Relaxed structures: Fm-3m Al(100) on P21/c ZrO2(111)

12 cells of Al(100) on 2 of ZrO2(111), with [010] along [10-1]; the film is strained by +4.5% and +0.0% in the plane and −2.1% along its normal. The learned potential PET-MAD placed the film on the substrate, for up to three pairs of terminations. DFT then relaxed up to 6 Å on each side of the interface, with the rest of the substrate held and the rest of the film rigid, and the same atoms of each slab alone.

The slab of P21/c ZrO2(111) alone (112 O and 56 Zr atoms), relaxed in r2SCAN+rVV10:
168
Lattice="4.2106 6.7692 0 -10.4429 6.7692 0 0 0 33.6" pbc="T T F"
O -1.206 1.42 7.187
O -4.322 8.189 7.187
O -7.26 8.879 7.445
O 0.067 8.879 7.445
O -9.359 6.332 7.498
O -2.032 6.332 7.498
O -5.835 5.473 7.695
O 1.492 5.473 7.695
Zr -4.005 6.472 8.131
Zr 3.321 6.472 8.131
Zr -7.607 6.897 8.193
Zr -0.28 6.897 8.193
Zr -2.244 2.649 8.377
Zr -5.36 9.418 8.377
Zr 1.758 3.42 8.456
Zr -1.358 10.19 8.456
O -0.312 3.42 8.836
O -3.645 4.296 8.79
O -3.428 10.189 8.836
O -6.761 11.065 8.79
O -5.659 7.636 9.308
O 1.668 7.636 9.308
O -8.627 8.316 9.448
O -1.301 8.316 9.448
O -7.869 5.911 9.976
O -0.542 5.911 9.976
O -3.482 6.562 10.177
O 3.845 6.562 10.177
O -5.646 4.109 10.403
O 1.681 4.109 10.403
O -2.215 3.119 10.595
O -5.331 9.889 10.595
Zr -0.352 4.11 10.915
Zr -3.468 10.879 10.915
Zr -3.73 4.585 11.032
Zr -6.846 11.354 11.032
Zr -8.918 7.319 11.202
Zr -1.591 7.319 11.202
Zr -5.016 7.774 11.312
Zr 2.31 7.774 11.312
O -0.002 1.996 11.642
O -3.118 8.765 11.642
O -7.016 7.738 11.835
O 0.31 7.738 11.835
O -1.9 5.327 12.041
O -5.017 12.096 12.041
O -4.76 6.011 12.301
O 2.567 6.011 12.301
O -4.214 3.557 12.764
O -7.33 10.326 12.764
O 0.249 4.26 13.021
O -2.867 11.029 13.021
O -1.967 1.884 13.256
O -5.083 8.653 13.256
O -8.98 7.597 13.432
O -1.653 7.597 13.432
Zr -7.072 8.574 13.8
Zr 0.254 8.574 13.8
Zr -0.054 2.285 13.878
Zr -3.17 9.054 13.878
Zr -5.205 4.997 14.037
Zr 2.122 4.997 14.037
Zr -1.303 5.477 14.114
Zr -4.419 12.246 14.114
O -6.722 6.454 14.482
O 0.605 6.454 14.482
O -3.292 5.398 14.658
O -6.408 12.167 14.658
O 1.819 3.022 14.894
O -1.297 9.791 14.894
O -1.045 3.725 15.15
O -4.161 10.495 15.15
O -0.495 1.243 15.604
O -3.611 8.012 15.604
O -6.475 8.716 15.861
O 0.852 8.716 15.861
O -8.691 6.34 16.096
O -1.365 6.34 16.096
O -5.261 5.284 16.272
O 2.066 5.284 16.272
Zr -3.353 6.261 16.64
Zr -6.47 13.03 16.64
Zr -6.777 6.74 16.718
Zr 0.549 6.74 16.718
Zr -1.486 2.684 16.877
Zr -4.602 9.453 16.877
Zr -8.026 9.933 16.954
Zr -0.7 9.933 16.954
O -3.003 4.141 17.322
O -6.119 10.91 17.322
O 0.427 3.085 17.498
O -2.689 9.854 17.498
O -4.905 7.478 17.734
O 2.422 7.478 17.734
O -7.768 8.181 17.991
O -0.442 8.181 17.991
O -7.219 5.699 18.444
O 0.108 5.699 18.444
O -2.756 6.403 18.701
O -5.872 13.172 18.701
O -4.972 4.026 18.936
O 2.355 4.026 18.936
O -1.542 2.97 19.112
O -4.658 9.739 19.112
Zr 0.366 3.948 19.48
Zr -2.751 10.717 19.48
Zr -3.058 4.427 19.558
Zr -6.175 11.196 19.558
Zr -8.21 7.14 19.716
Zr -0.883 7.14 19.716
Zr -1.191 0.85 19.794
Zr -4.307 7.619 19.794
O 0.716 1.828 20.162
O -2.4 8.597 20.162
O -6.296 7.54 20.338
O 1.03 7.54 20.338
O -1.186 5.164 20.574
O -4.302 11.933 20.574
O -4.05 5.868 20.831
O 3.277 5.868 20.831
O -3.498 3.413 21.293
O -6.615 10.182 21.293
O 0.966 4.103 21.552
O -2.15 10.872 21.552
O -1.25 1.686 21.765
O -4.366 8.455 21.764
O -8.263 7.426 21.951
O -0.936 7.426 21.951
Zr -6.363 8.421 22.283
Zr 0.963 8.421 22.283
Zr 0.652 2.106 22.392
Zr -2.464 8.875 22.392
Zr -4.529 4.84 22.561
Zr 2.797 4.84 22.561
Zr -7.914 5.315 22.674
Zr -0.587 5.315 22.674
O -6.045 6.307 23.006
O 1.282 6.306 23.006
O -2.613 5.316 23.186
O -5.729 12.086 23.186
O -7.902 9.629 23.413
O -0.576 9.629 23.413
O -0.402 3.516 23.615
O -3.518 10.285 23.615
O 0.363 1.11 24.141
O -2.754 7.879 24.141
O -2.617 1.789 24.289
O -5.733 8.559 24.289
O -4.61 5.123 24.798
O 2.717 5.123 24.798
O -7.953 6.006 24.758
O -0.626 6.006 24.758
Zr -2.694 6.007 25.138
Zr -5.81 12.776 25.138
Zr -6.023 6.765 25.215
Zr 1.304 6.765 25.215
Zr -0.662 2.536 25.402
Zr -3.779 9.305 25.401
Zr -4.253 2.947 25.463
Zr -7.369 9.716 25.463
O -2.419 3.949 25.887
O -5.535 10.718 25.887
O 1.095 3.103 26.072
O -4.118 7.316 26.14
O 3.209 7.316 26.14
O -2.021 9.871 26.072
O -7.046 8.008 26.407
O 0.282 8.008 26.407
